Relaxed structures from a DFT study of a free-standing 1.12 nm thick (112) film of TaAs (I41md); 10 atomic layers, unlike faces with the top one Ta-terminated

They can include metastable forms, forms that only their symmetry keeps from distorting, and reference structures, such as a clean host or a free molecule. Many lattices were held, and may come from another functional.

A film (10 As and 10 Ta atoms), relaxed in PBEsol:
20
Lattice="4.8713 0 0 0 6.3454 0 0 0 24.4" pbc="T T F"
As 3.752 0.3 7.429
As 2.338 3.473 7.429
Ta 4.789 2.588 8.038
Ta 1.3 5.761 8.038
As 1.214 1.275 9.775
As 0.004 4.448 9.775
Ta 3.649 0.376 10.11
Ta 2.44 3.548 10.11
As 3.652 2.207 12.033
As 2.437 5.379 12.033
Ta 1.217 1.301 12.356
Ta 0.001 4.474 12.356
As 1.267 3.131 14.155
As 4.822 6.304 14.155
Ta 3.699 2.259 14.729
Ta 2.39 5.432 14.729
Ta 0.085 0.025 16.606
Ta 1.133 3.198 16.606
As 2.486 0.938 16.769
As 3.604 4.11 16.769

A film (10 As and 10 Ta atoms), relaxed in r2SCAN:
20
Lattice="4.8713 0 0 0 6.3454 0 0 0 24.4" pbc="T T F"
As 3.773 0.305 7.379
As 2.316 3.478 7.379
Ta 4.784 2.589 8.014
Ta 1.305 5.762 8.014
As 1.211 1.278 9.758
As 0.007 4.451 9.758
Ta 3.647 0.375 10.086
Ta 2.442 3.548 10.086
As 3.65 2.207 12.029
As 2.439 5.38 12.029
Ta 1.214 1.301 12.358
Ta 0.004 4.474 12.358
As 1.255 3.128 14.174
As 4.834 6.301 14.174
Ta 3.692 2.249 14.753
Ta 2.397 5.422 14.753
Ta 0.071 0.036 16.63
Ta 1.147 3.209 16.63
As 2.472 0.932 16.819
As 3.617 4.105 16.819

A film (10 As and 10 Ta atoms, net moment 3.7 μB), relaxed in r2SCAN:
20
Lattice="4.8713 0 0 0 6.3454 0 0 0 24.4" pbc="T T F"
As 3.794 0.284 7.356
As 2.295 3.456 7.356
Ta 4.754 2.582 8.02
Ta 1.335 5.755 8.02
As 1.214 1.291 9.777
As 0.004 4.464 9.777
Ta 3.65 0.388 10.081
Ta 2.439 3.561 10.081
As 3.644 2.217 12.032
As 2.445 5.39 12.032
Ta 1.211 1.308 12.364
Ta 0.007 4.481 12.364
As 1.249 3.14 14.188
As 4.841 6.313 14.188
Ta 3.669 2.258 14.733
Ta 2.42 5.431 14.733
Ta 0.073 0.013 16.646
Ta 1.145 3.186 16.646
As 2.48 0.919 16.804
As 3.609 4.092 16.804
